Relaxed crystal structures

BaMnSi2O6 (Pmn21), relaxed in r2SCAN+U:
{"group": "Pmn2_1", "cell": {"a": 5.732, "b": 11.406, "c": 4.663}, "sites": [["Ba", "2a", 0, 0.6053, 0.515], ["Mn", "2a", 0, 0.003, 0.6496], ["Si", "2a", 0, 0.1603, 0.0887], ["Si", "2a", 0, 0.3205, 0.5859], ["O", "4b", 0.2243, 0.0867, -0.0127], ["O", "2a", 0, 0.1846, 0.4366], ["O", "2a", 0, 0.2898, 0.9374], ["O", "4b", 0.2331, 0.3906, 0.5157]]}

BaMnSi2O6 (P21), relaxed in r2SCAN+U:
{"group": "P2_1", "cell": {"a": 5.706, "b": 4.668, "c": 11.837, "beta": 90.28}, "sites": [["Ba", "2a", 0.7318, 0.908, 0.4034], ["Mn", "2a", 0.2501, 0.4828, -0.0072], ["Si", "2a", 0.2544, 0.9782, 0.1526], ["Si", "2a", 0.2748, 0.4746, 0.3153], ["O", "2a", 0.0544, 0.8225, 0.0764], ["O", "2a", 0.4426, 0.1406, 0.0727], ["O", "2a", 0.1464, 0.2203, 0.2373], ["O", "2a", 0.3797, 0.7245, 0.2267], ["O", "2a", 0.0826, 0.5956, 0.3989], ["O", "2a", 0.499, 0.3722, 0.3859]]}

MnSiO3 (C2221), relaxed in r2SCAN+U:
{"group": "C222_1", "cell": {"a": 5.343, "b": 11.554, "c": 4.511}, "sites": [["Mn", "4b", 0, 0.2412, 0.25], ["Si", "4b", 0, 0.5806, 0.25], ["O", "4a", 0.6394, 0, 0], ["O", "8c", 0.1959, 0.3376, 0.5733]]}

BaMnSi2O6 (P21), relaxed in r2SCAN+U:
{"group": "P2_1", "cell": {"a": 5.273, "b": 4.82, "c": 11.174, "beta": 103.48}, "sites": [["Ba", "2a", 0.3677, 0.878, 0.311], ["Mn", "2a", 0.7847, -0.0669, -0.0005], ["Si", "2a", 0.7741, 0.4629, 0.169], ["Si", "2a", 0.8755, 0.3016, 0.4296], ["O", "2a", 0.8711, 0.3389, 0.0515], ["O", "2a", 0.8195, 0.7948, 0.1742], ["O", "2a", 0.4739, 0.3812, 0.1619], ["O", "2a", 0.966, 0.348, 0.3005], ["O", "2a", 0.5844, 0.3784, 0.4278], ["O", "2a", 0.924, -0.0332, 0.4585]]}

MnHf(BO3)2 (C2), relaxed in r2SCAN+U:
{"group": "C2", "cell": {"a": 10.696, "b": 4.784, "c": 8.363, "beta": 104.76}, "sites": [["Mn", "4c", 0.3709, 0, 0.1112], ["Hf", "4c", 0.3759, 0.4973, 0.6377], ["B", "2a", 0, 0.0083, 0], ["B", "2b", 0, 0.4935, 0.5], ["B", "4c", 0.2532, 0.5021, 0.2532], ["O", "2a", 0, 0.2882, 0], ["O", "4c", 0.0087, 0.8592, 0.1461], ["O", "2b", 0, 0.7866, 0.5], ["O", "4c", -0.0141, 0.3505, 0.6359], ["O", "4c", 0.2489, 0.213, 0.2621], ["O", "4c", 0.2544, 0.6486, 0.4009], ["O", "4c", 0.2551, 0.64, 0.1154]]}
